Relaxed surfaces of Hg2SnPd5 (P4/mmm)

Miller indices refer to the conventional cell with roughly a = 4.1 Å, c = 7.8 Å. A slab's termination, or an adsorbate's site, needn't be the most stable one. Unless it was free, the lattice is the bulk crystal's, which may come from another functional.

A (001) slab (4 Hg, 10 Pd and 2 Sn atoms), relaxed in r2SCAN with the first 9 atoms held:
16
Lattice="4.1608 0 0 0 4.1608 0 0 0 29.7567" pbc="T T F"
Hg 2.08 2.08 6.13
Pd 2.08 0 7.95
Pd 0 2.08 7.95
Sn 0 0 9.759
Pd 2.08 2.08 9.759
Pd 2.08 0 11.627
Pd 0 2.08 11.627
Hg 0 0 13.628
Hg 2.08 2.08 13.628
Pd 2.08 0 15.614
Pd 0 2.08 15.614
Pd 2.08 2.08 17.449
Sn 0 0 17.522
Pd 2.08 0 19.318
Pd 0 2.08 19.318
Hg 0 0 21.228

A (001) slab (4 Hg, 10 Pd and 2 Sn atoms), relaxed in r2SCAN with the first 9 atoms held:
16
Lattice="4.1608 0 0 0 4.1608 0 0 0 29.7567" pbc="T T F"
Hg 0 0 6.023
Pd 2.08 0 7.924
Pd 0 2.08 7.924
Sn 0 0 9.759
Pd 2.08 2.08 9.759
Pd 2.08 0 11.627
Pd 0 2.08 11.627
Hg 0 0 13.628
Hg 2.08 2.08 13.628
Pd 2.08 0 15.636
Pd 0 2.08 15.636
Sn 0 0 17.491
Pd 2.08 2.08 17.492
Pd 2.08 0 19.301
Pd 0 2.08 19.301
Hg 2.08 2.08 21.121

A (001) slab with H added as an adsorbate (1 H, 16 Hg, 40 Pd and 8 Sn atoms), relaxed in r2SCAN with the first 36 atoms held:
65
Lattice="8.3216 0 0 0 8.3216 0 0 0 29.7567" pbc="T T F"
Hg 2.08 2.08 6.13
Hg 6.241 2.08 6.13
Hg 2.08 6.241 6.13
Hg 6.241 6.241 6.13
Pd 2.08 0 7.95
Pd 6.241 0 7.95
Pd 0 2.08 7.95
Pd 4.161 2.08 7.95
Pd 2.08 4.161 7.95
Pd 6.241 4.161 7.95
Pd 0 6.241 7.95
Pd 4.161 6.241 7.95
Sn 0 0 9.759
Sn 4.161 0 9.759
Pd 2.08 2.08 9.759
Pd 6.241 2.08 9.759
Sn 0 4.161 9.759
Sn 4.161 4.161 9.759
Pd 2.08 6.241 9.759
Pd 6.241 6.241 9.759
Pd 2.08 0 11.627
Pd 6.241 0 11.627
Pd 0 2.08 11.627
Pd 4.161 2.08 11.627
Pd 2.08 4.161 11.627
Pd 6.241 4.161 11.627
Pd 0 6.241 11.627
Pd 4.161 6.241 11.627
Hg 0 0 13.628
Hg 4.161 0 13.628
Hg 2.08 2.08 13.628
Hg 6.241 2.08 13.628
Hg 0 4.161 13.628
Hg 4.161 4.161 13.628
Hg 2.08 6.241 13.628
Hg 6.241 6.241 13.628
Pd 6.241 0 15.616
Pd 4.162 2.08 15.617
Pd 8.32 2.08 15.617
Pd 2.08 4.162 15.617
Pd 6.241 4.161 15.616
Pd 0 6.241 15.616
Pd 4.161 6.241 15.616
Pd 2.08 8.32 15.617
Pd 2.08 2.08 17.458
Pd 6.241 2.08 17.466
Sn 4.167 4.167 17.528
Sn 8.315 4.167 17.528
Pd 2.08 6.241 17.466
Pd 6.241 6.241 17.461
Sn 4.167 8.315 17.528
Sn 8.315 8.315 17.528
Pd 6.241 0.016 19.327
Pd 6.241 4.145 19.327
Pd 0.016 6.241 19.327
Pd 4.145 6.241 19.327
Pd 2.08 0.028 19.36
Pd 0.028 2.08 19.36
H 2.08 2.08 19.396
Pd 4.132 2.08 19.36
Pd 2.08 4.132 19.36
Hg 4.204 4.204 21.255
Hg 8.279 4.204 21.255
Hg 4.204 8.279 21.255
Hg 8.279 8.279 21.255

A (001) slab with H added as an adsorbate (1 H, 16 Hg, 40 Pd and 8 Sn atoms), relaxed in r2SCAN with the first 36 atoms held:
65
Lattice="8.3216 0 0 0 8.3216 0 0 0 29.7567" pbc="T T F"
Hg 0 0 6.023
Hg 4.161 0 6.023
Hg 0 4.161 6.023
Hg 4.161 4.161 6.023
Pd 2.08 0 7.924
Pd 6.241 0 7.924
Pd 0 2.08 7.924
Pd 4.161 2.08 7.924
Pd 2.08 4.161 7.924
Pd 6.241 4.161 7.924
Pd 0 6.241 7.924
Pd 4.161 6.241 7.924
Sn 0 0 9.759
Sn 4.161 0 9.759
Pd 2.08 2.08 9.759
Pd 6.241 2.08 9.759
Sn 0 4.161 9.759
Sn 4.161 4.161 9.759
Pd 2.08 6.241 9.759
Pd 6.241 6.241 9.759
Pd 2.08 0 11.627
Pd 6.241 0 11.627
Pd 0 2.08 11.627
Pd 4.161 2.08 11.627
Pd 2.08 4.161 11.627
Pd 6.241 4.161 11.627
Pd 0 6.241 11.627
Pd 4.161 6.241 11.627
Hg 0 0 13.628
Hg 4.161 0 13.628
Hg 2.08 2.08 13.628
Hg 6.241 2.08 13.628
Hg 0 4.161 13.628
Hg 4.161 4.161 13.628
Hg 2.08 6.241 13.628
Hg 6.241 6.241 13.628
Pd 2.091 0.01 15.57
Pd 6.222 0.01 15.65
Pd 0.01 2.091 15.57
Pd 6.242 4.157 15.606
Pd 0.01 6.222 15.65
Pd 4.157 6.242 15.606
Pd 4.145 2.086 15.733
Pd 2.086 4.145 15.733
Sn 0 0 17.463
Pd 1.946 1.946 17.534
Pd 6.366 2.102 17.488
Sn 8.287 4.133 17.512
Sn 4.225 4.225 17.475
Pd 6.232 6.232 17.482
Pd 2.102 6.366 17.488
Sn 4.133 8.287 17.512
Pd 4.177 2.094 19.142
Pd 2.094 4.177 19.142
Pd 6.252 0.005 19.295
Pd 6.262 4.16 19.339
Pd 0.005 6.252 19.295
Pd 4.16 6.262 19.339
Pd 8.296 1.991 19.539
Pd 1.991 8.296 19.539
H 0.635 0.635 20.37
Hg 6.05 2.076 21.141
Hg 2.36 2.36 21.147
Hg 2.076 6.05 21.141
Hg 6.261 6.261 21.123

A (001) slab with S added as an adsorbate (16 Hg, 40 Pd, 1 S and 8 Sn atoms), relaxed in r2SCAN with the first 36 atoms held:
65
Lattice="8.3216 0 0 0 8.3216 0 0 0 29.7567" pbc="T T F"
Hg 2.08 2.08 6.13
Hg 6.241 2.08 6.13
Hg 2.08 6.241 6.13
Hg 6.241 6.241 6.13
Pd 2.08 0 7.95
Pd 6.241 0 7.95
Pd 0 2.08 7.95
Pd 4.161 2.08 7.95
Pd 2.08 4.161 7.95
Pd 6.241 4.161 7.95
Pd 0 6.241 7.95
Pd 4.161 6.241 7.95
Sn 0 0 9.759
Sn 4.161 0 9.759
Pd 2.08 2.08 9.759
Pd 6.241 2.08 9.759
Sn 0 4.161 9.759
Sn 4.161 4.161 9.759
Pd 2.08 6.241 9.759
Pd 6.241 6.241 9.759
Pd 2.08 0 11.627
Pd 6.241 0 11.627
Pd 0 2.08 11.627
Pd 4.161 2.08 11.627
Pd 2.08 4.161 11.627
Pd 6.241 4.161 11.627
Pd 0 6.241 11.627
Pd 4.161 6.241 11.627
Hg 0 0 13.628
Hg 4.161 0 13.628
Hg 2.08 2.08 13.628
Hg 6.241 2.08 13.628
Hg 0 4.161 13.628
Hg 4.161 4.161 13.628
Hg 2.08 6.241 13.628
Hg 6.241 6.241 13.628
Pd 0.015 2.08 15.609
Pd 4.146 2.08 15.609
Pd 2.08 4.168 15.634
Pd 6.241 4.175 15.609
Pd 0.007 6.241 15.634
Pd 4.154 6.241 15.634
Pd 2.08 8.315 15.634
Pd 6.241 8.307 15.609
Pd 6.241 2.08 17.432
Sn 4.162 0.001 17.509
Sn 8.32 0.001 17.509
Pd 2.08 2.08 17.504
Sn 4.162 4.159 17.509
Sn 8.32 4.159 17.509
Pd 2.08 6.241 17.491
Pd 6.241 6.241 17.504
Pd 0.012 2.08 19.292
Pd 4.149 2.08 19.292
Pd 6.241 4.173 19.292
Pd 6.241 8.31 19.292
Pd 2.08 0 19.428
Pd 2.08 4.16 19.428
Pd 0 6.241 19.428
Pd 4.161 6.241 19.428
S 2.08 6.241 20.611
Hg 4.414 0.253 21.332
Hg 8.069 0.253 21.332
Hg 4.414 3.908 21.332
Hg 8.069 3.908 21.332

A (001) slab (16 Hg, 40 Pd and 8 Sn atoms), relaxed in r2SCAN with the first 36 atoms held:
64
Lattice="8.3216 0 0 0 8.3216 0 0 0 29.7567" pbc="T T F"
Hg 2.08 2.08 6.13
Hg 6.241 2.08 6.13
Hg 2.08 6.241 6.13
Hg 6.241 6.241 6.13
Pd 2.08 0 7.95
Pd 6.241 0 7.95
Pd 0 2.08 7.95
Pd 4.161 2.08 7.95
Pd 2.08 4.161 7.95
Pd 6.241 4.161 7.95
Pd 0 6.241 7.95
Pd 4.161 6.241 7.95
Sn 0 0 9.759
Sn 4.161 0 9.759
Pd 2.08 2.08 9.759
Pd 6.241 2.08 9.759
Sn 0 4.161 9.759
Sn 4.161 4.161 9.759
Pd 2.08 6.241 9.759
Pd 6.241 6.241 9.759
Pd 2.08 0 11.627
Pd 6.241 0 11.627
Pd 0 2.08 11.627
Pd 4.161 2.08 11.627
Pd 2.08 4.161 11.627
Pd 6.241 4.161 11.627
Pd 0 6.241 11.627
Pd 4.161 6.241 11.627
Hg 0 0 13.628
Hg 4.161 0 13.628
Hg 2.08 2.08 13.628
Hg 6.241 2.08 13.628
Hg 0 4.161 13.628
Hg 4.161 4.161 13.628
Hg 2.08 6.241 13.628
Hg 6.241 6.241 13.628
Pd 2.08 0 15.611
Pd 6.241 0 15.613
Pd 0 2.08 15.613
Pd 4.161 2.08 15.613
Pd 2.08 4.161 15.611
Pd 6.241 4.161 15.613
Pd 0 6.241 15.611
Pd 4.16 6.241 15.611
Pd 2.08 2.08 17.448
Pd 6.241 2.08 17.444
Pd 6.241 6.241 17.448
Sn 0.006 4.167 17.521
Sn 4.155 4.167 17.521
Pd 2.08 6.241 17.453
Sn 0.006 8.316 17.521
Sn 4.155 8.316 17.521
Pd 0.002 2.08 19.31
Pd 4.158 2.08 19.31
Pd 2.08 4.164 19.323
Pd 6.241 4.163 19.31
Pd 0.003 6.241 19.323
Pd 4.158 6.241 19.323
Pd 2.08 8.318 19.323
Pd 6.241 8.319 19.31
Hg 4.184 0.023 21.22
Hg 8.299 0.023 21.22
Hg 4.184 4.138 21.22
Hg 8.299 4.138 21.22
